Relaxed structures: Fm-3m Pt(111) on Fm-3m Rb2TeCl6(111)

7 cells of Pt(111) on 1 of Rb2TeCl6(111), with [3-1-2] along [10-1]; the film is strained by −2.6% and −2.6% in the plane and +3.6% along its normal. The learned potential PET-MAD placed the film on the substrate, for up to three pairs of terminations. DFT then relaxed up to 6 Å on each side of the interface, with the rest of the substrate held and the rest of the film rigid, and the same atoms of each slab alone.

The interface (24 Cl, 42 Pt, 8 Rb and 4 Te atoms), relaxed in r2SCAN+rVV10:
78
Lattice="7.1728 0 0 -3.5864 6.2118 0 0 0 50.4" pbc="T T F"
Cl 1.83 1.064 7.575
Cl 5.35 1.055 7.581
Cl 3.591 4.108 7.565
Rb 0.004 4.142 7.846
Te 0.007 0.001 8.984
Cl 0.004 2.054 10.516
Cl -1.8 5.184 10.517
Cl 1.812 5.183 10.514
Rb 3.587 2.071 10.559
Rb 0 0 13.46
Cl -1.79 3.108 13.457
Cl 1.79 3.108 13.457
Cl 0 6.208 13.457
Te 3.586 2.071 14.924
Cl 1.79 1.033 16.39
Cl 5.383 1.033 16.39
Rb 0 4.141 16.388
Cl 3.586 4.145 16.39
Cl 0 2.067 19.313
Rb 3.586 2.071 19.316
Cl -1.796 5.178 19.313
Cl 1.796 5.178 19.313
Te 0 4.141 20.78
Rb 0 0 22.244
Cl 3.586 0.004 22.247
Cl 1.796 3.104 22.247
Cl 5.376 3.104 22.247
Cl 1.807 0.99 25.11
Rb 0.02 4.19 25.135
Cl 5.435 1.123 25.162
Cl 3.506 4.198 25.178
Te 0.046 0.075 26.673
Rb 3.643 2.155 27.832
Cl 0.198 2.228 27.996
Cl -1.71 5.165 28.034
Cl 1.775 5.392 28.294
Pt 1.466 5.551 30.941
Pt 0.449 0.24 31.048
Pt 3.002 1.118 31.043
Pt 5.561 2.009 31.04
Pt 0.955 2.889 31.025
Pt 3.52 3.782 31.04
Pt -1.106 4.671 30.988
Pt 1.708 0.748 33.442
Pt 4.276 1.644 33.435
Pt -0.337 2.527 33.435
Pt 2.22 3.407 33.425
Pt -2.379 4.302 33.42
Pt 0.187 5.194 33.362
Pt 2.729 6.071 33.403
Pt 0.406 0.369 35.787
Pt 2.972 1.262 35.782
Pt 5.537 2.15 35.79
Pt 0.925 3.035 35.787
Pt 3.487 3.924 35.775
Pt -1.118 4.813 35.763
Pt 1.432 5.697 35.758
Pt 6.212 0.192 38.14
Pt 1.6 1.08 38.14
Pt 4.162 1.967 38.14
Pt -0.449 2.854 38.14
Pt 2.113 3.742 38.14
Pt -2.498 4.629 38.14
Pt 0.063 5.517 38.14
Pt 4.678 0.485 40.479
Pt 0.066 1.372 40.479
Pt 2.628 2.26 40.479
Pt 5.19 3.147 40.479
Pt 0.579 4.035 40.479
Pt 3.14 4.922 40.479
Pt -1.471 5.809 40.479
Pt 3.137 0.778 42.86
Pt 5.699 1.666 42.86
Pt 1.088 2.553 42.86
Pt 3.65 3.441 42.86
Pt -0.961 4.328 42.86
Pt 1.6 5.215 42.86
Pt -3.011 6.103 42.86

The slab of Fm-3m Rb2TeCl6(111) alone (24 Cl, 8 Rb and 4 Te atoms), relaxed in r2SCAN+rVV10:
36
Lattice="7.1728 0 0 -3.5864 6.2118 0 0 0 33.6" pbc="T T F"
Cl 1.83 1.064 6.528
Cl 5.35 1.055 6.533
Cl 3.591 4.108 6.518
Rb 0.004 4.142 6.798
Te 0.007 0.001 7.936
Cl 0.004 2.054 9.469
Rb 3.587 2.071 9.512
Cl -1.8 5.184 9.469
Cl 1.812 5.183 9.467
Rb 0 0 12.412
Cl -1.79 3.108 12.409
Cl 1.79 3.108 12.409
Cl 0 6.208 12.409
Te 3.586 2.071 13.876
Cl 1.79 1.033 15.343
Cl 5.383 1.033 15.343
Rb 0 4.141 15.34
Cl 3.586 4.145 15.343
Cl 0 2.067 18.266
Rb 3.586 2.071 18.269
Cl -1.796 5.178 18.266
Cl 1.796 5.178 18.266
Te 0 4.141 19.733
Rb 0 0 21.197
Cl 3.586 0.004 21.199
Cl 1.796 3.104 21.199
Cl 5.376 3.104 21.199
Cl 1.774 1.031 24.137
Cl 5.385 1.028 24.139
Rb 0.001 4.141 24.106
Cl 3.582 4.156 24.135
Te 7.167 0 25.666
Rb 3.576 2.074 26.809
Cl -0.006 2.109 27.078
Cl -1.767 5.161 27.082
Cl 1.752 5.158 27.078

The strained slab of Fm-3m Pt(111) alone (42 Pt atoms), relaxed in r2SCAN+rVV10:
42
Lattice="7.1728 0 0 -3.5864 6.2118 0 0 0 25.6" pbc="T T F"
Pt 3.114 0.823 6.899
Pt 5.676 1.71 6.898
Pt 1.065 2.597 6.898
Pt 3.627 3.485 6.899
Pt -0.984 4.372 6.899
Pt 1.577 5.26 6.898
Pt -3.034 6.147 6.898
Pt 1.736 0.672 9.283
Pt 4.298 1.56 9.283
Pt -0.313 2.447 9.283
Pt 2.248 3.335 9.283
Pt -2.363 4.222 9.283
Pt 0.199 5.11 9.283
Pt 2.761 5.997 9.283
Pt 0.418 0.342 11.643
Pt 2.979 1.229 11.643
Pt 5.541 2.117 11.643
Pt 0.93 3.004 11.643
Pt 3.492 3.892 11.643
Pt -1.12 4.779 11.642
Pt 1.442 5.666 11.643
Pt 6.235 0.118 14.009
Pt 1.623 1.005 14.009
Pt 4.185 1.893 14.009
Pt -0.426 2.78 14.009
Pt 2.136 3.667 14.009
Pt -2.475 4.555 14.009
Pt 0.087 5.442 14.009
Pt 4.7 0.41 16.347
Pt 0.089 1.298 16.347
Pt 2.651 2.185 16.347
Pt 5.213 3.073 16.347
Pt 0.602 3.96 16.347
Pt 3.163 4.847 16.347
Pt -1.448 5.735 16.347
Pt 3.16 0.704 18.728
Pt 5.722 1.591 18.728
Pt 1.111 2.479 18.728
Pt 3.673 3.366 18.728
Pt -0.938 4.253 18.728
Pt 1.623 5.141 18.728
Pt -2.988 6.028 18.728
